Relaxed structures from a DFT study of the reaction SiH3Cl* → SiH3* + Cl* on Si-terminated NiSi2(111) precovered with 3.3 (EtCp) per nm²

They can include metastable forms and reference structures, such as a clean host or a free molecule. Learned potentials proposed many of the starting structures, and made any amorphous part.

A slab (C35H45Ni48Si96), relaxed in rev-vdW-DF2 with the first 72 atoms held:
224
Lattice="13.3188 0 0 -6.6594 11.5344 0 0 0 30" pbc="T T F"
Si 2.22 0 6
Si 8.879 0 6
Si -1.11 1.922 6
Si 5.549 1.922 6
Si 2.22 3.845 6
Si 8.879 3.845 6
Si -1.11 5.767 6
Si 5.55 5.767 6
Si -4.44 7.69 6
Si 2.22 7.69 6
Si -1.11 9.612 6
Si 5.55 9.612 6
Ni 4.44 0 6.785
Ni 11.099 0 6.785
Ni 1.11 1.922 6.785
Ni 7.769 1.922 6.785
Ni -2.22 3.845 6.785
Ni 4.44 3.845 6.785
Ni 1.11 5.767 6.785
Ni 7.769 5.767 6.785
Ni -2.22 7.69 6.785
Ni 4.44 7.69 6.785
Ni -5.549 9.612 6.785
Ni 1.11 9.612 6.785
Si 0 0 7.57
Si 6.659 0 7.57
Si 3.33 1.922 7.57
Si 9.989 1.922 7.57
Si 0 3.845 7.57
Si 6.659 3.845 7.57
Si -3.33 5.767 7.57
Si 3.33 5.767 7.57
Si 0 7.69 7.57
Si 6.659 7.69 7.57
Si -3.33 9.612 7.57
Si 3.33 9.612 7.57
Si 4.44 0 9.139
Si 11.099 0 9.139
Si 1.11 1.922 9.139
Si 7.769 1.922 9.139
Si -2.22 3.845 9.139
Si 4.44 3.845 9.139
Si 1.11 5.767 9.139
Si 7.769 5.767 9.139
Si -2.22 7.69 9.139
Si 4.44 7.69 9.139
Si -5.549 9.612 9.139
Si 1.11 9.612 9.139
Ni 0 0 9.924
Ni 6.659 0 9.924
Ni 3.33 1.922 9.924
Ni 9.989 1.922 9.924
Ni 0 3.845 9.924
Ni 6.659 3.845 9.924
Ni -3.33 5.767 9.924
Ni 3.33 5.767 9.924
Ni 0 7.69 9.924
Ni 6.659 7.69 9.924
Ni -3.33 9.612 9.924
Ni 3.33 9.612 9.924
Si 2.22 0 10.709
Si 8.879 0 10.709
Si -1.11 1.922 10.709
Si 5.549 1.922 10.709
Si 2.22 3.845 10.709
Si 8.879 3.845 10.709
Si -1.11 5.767 10.709
Si 5.55 5.767 10.709
Si -4.44 7.69 10.709
Si 2.22 7.69 10.709
Si -1.11 9.612 10.709
Si 5.55 9.612 10.709
Si 0.027 0.005 12.292
Si 6.662 0.017 12.285
Si 3.335 1.929 12.307
Si 10.007 1.922 12.265
Si 0.015 3.859 12.289
Si 6.671 3.854 12.285
Si -3.313 5.785 12.284
Si 3.336 5.769 12.297
Si 0.023 7.699 12.291
Si 6.666 7.715 12.294
Si -3.32 9.638 12.298
Si 3.345 9.609 12.289
Ni 8.887 0.006 13.024
Ni -1.095 1.919 13.033
Ni 8.903 3.834 13.028
Ni -1.094 5.784 13.05
Ni 5.558 5.774 13.03
Ni -4.428 7.717 13.03
Ni -1.093 9.626 13.047
Ni 2.224 0.005 13.086
Ni 5.562 1.946 13.05
Ni 2.219 3.847 13.051
Ni 2.238 7.683 13.069
Ni 5.566 9.629 13.058
Si 7.788 5.775 13.747
Si 7.774 1.925 13.839
Si -2.198 3.844 13.831
Si -2.214 7.705 13.835
Si 1.131 9.597 13.826
Si 4.443 11.529 13.822
Si 4.445 0.018 13.853
Si 1.123 1.935 13.866
Si 4.427 3.86 13.867
Si 1.124 5.76 13.906
Si 4.457 7.695 13.886
Si -5.541 9.615 13.925
Si 8.861 0.015 15.392
Si 12.216 1.893 15.416
Si 8.91 3.851 15.422
Si -1.109 5.797 15.449
Si 5.604 5.795 15.418
Si 5.538 1.984 15.489
Si 2.242 3.881 15.532
Si 2.279 7.637 15.533
Si -4.428 7.713 15.474
Si 5.598 9.632 15.513
Si -1.127 9.673 15.465
Si -4.414 11.522 15.592
Ni 7.819 5.759 15.976
Ni 11.069 0.007 16.089
Ni 4.46 0.057 16.122
Ni 1.105 1.904 16.136
Ni 7.772 1.95 16.126
Ni -2.199 3.846 16.121
Ni 4.438 3.923 16.145
Ni -2.214 7.726 16.107
Ni 1.12 9.639 16.081
Ni 1.06 5.743 16.214
Ni 4.543 7.693 16.185
Ni -5.516 9.595 16.225
Si 9.976 1.916 16.81
Si -0.022 3.774 16.83
Si 6.682 0.029 16.877
Si 6.675 3.891 16.889
Si -3.325 5.801 16.897
Si -0.003 7.759 16.861
Si 3.318 9.583 16.888
Si 3.346 1.996 17.009
Si 6.634 11.526 17.03
Si 6.769 7.59 17.07
Si -3.261 9.612 17.065
Si 4.213 5.815 17.607
C 1.269 5.942 18.282
C 0.468 7.205 18.644
H 9.406 3.406 18.76
C 6.518 4.34 18.793
H 0.824 5.07 18.781
C 2.701 6.163 18.786
H 5.302 10.639 18.785
H 2.413 0.899 18.9
C 3.061 1.802 18.927
C 5.689 5.645 18.879
C 6.764 6.766 18.912
C 6.07 11.429 18.917
H 11.369 1.731 19.003
C -3.002 9.791 18.999
H -0.81 10.448 19.06
H -3.472 10.781 19.148
H 6.009 3.471 19.241
H -0.471 7.023 19.191
H 1.317 3.208 19.267
C 1.436 8.081 19.329
C 7.84 4.699 19.368
C 7.985 6.048 19.374
C 2.669 7.533 19.421
H 4.634 8.319 19.357
C 12.172 1.157 19.465
C -1.595 9.824 19.489
H 5.027 0.871 19.613
C 2.294 2.874 19.607
H 2.95 5.399 19.551
H 6.491 7.606 19.572
C 8.914 3.714 19.708
H 8.909 6.544 19.663
H 1.177 9.069 19.707
C 4.25 1.606 19.803
H 7.689 1.914 19.848
H -4.693 8.517 19.834
H -5.616 10.147 19.842
H 5.189 5.632 19.869
C -3.646 8.795 19.894
C -6.213 11.047 19.91
C 3.839 8.165 20.11
H 3.175 10.245 20.093
H 9.7 4.226 20.285
C 8.453 2.451 20.432
C -0.502 1.482 20.623
H 9.299 1.761 20.58
C -1.475 8.993 20.556
C 2.952 3.239 20.739
H -2.053 5.682 20.848
H 4.262 7.444 20.836
C -2.751 8.341 20.816
C 3.548 9.493 20.807
C 0.49 0.448 20.896
C 4.168 2.446 20.877
H -1.445 3.357 20.971
H -0.57 8.83 21.142
H 4.463 9.898 21.264
H 8.03 2.687 21.419
C -0.783 2.657 21.505
H 2.617 3.979 21.47
H 6.343 0.798 21.597
H 2.792 9.374 21.598
H 0.157 3.2 21.708
H 1.168 0.443 21.752
H 5.886 3.301 21.827
C -1.992 6.17 21.834
H -4.009 6.982 21.885
C -2.971 7.349 21.916
C 5.106 2.547 22.044
H -0.951 6.5 21.97
C 5.758 1.217 22.428
H -2.21 5.416 22.604
H 4.99 0.474 22.694
H 10.93 1.745 22.669
C 11.894 2.248 22.839
H 4.548 2.947 22.908
H -2.848 7.85 22.893
H 6.434 1.34 23.286
H -0.777 1.551 23.391
H -1.601 3.124 23.48
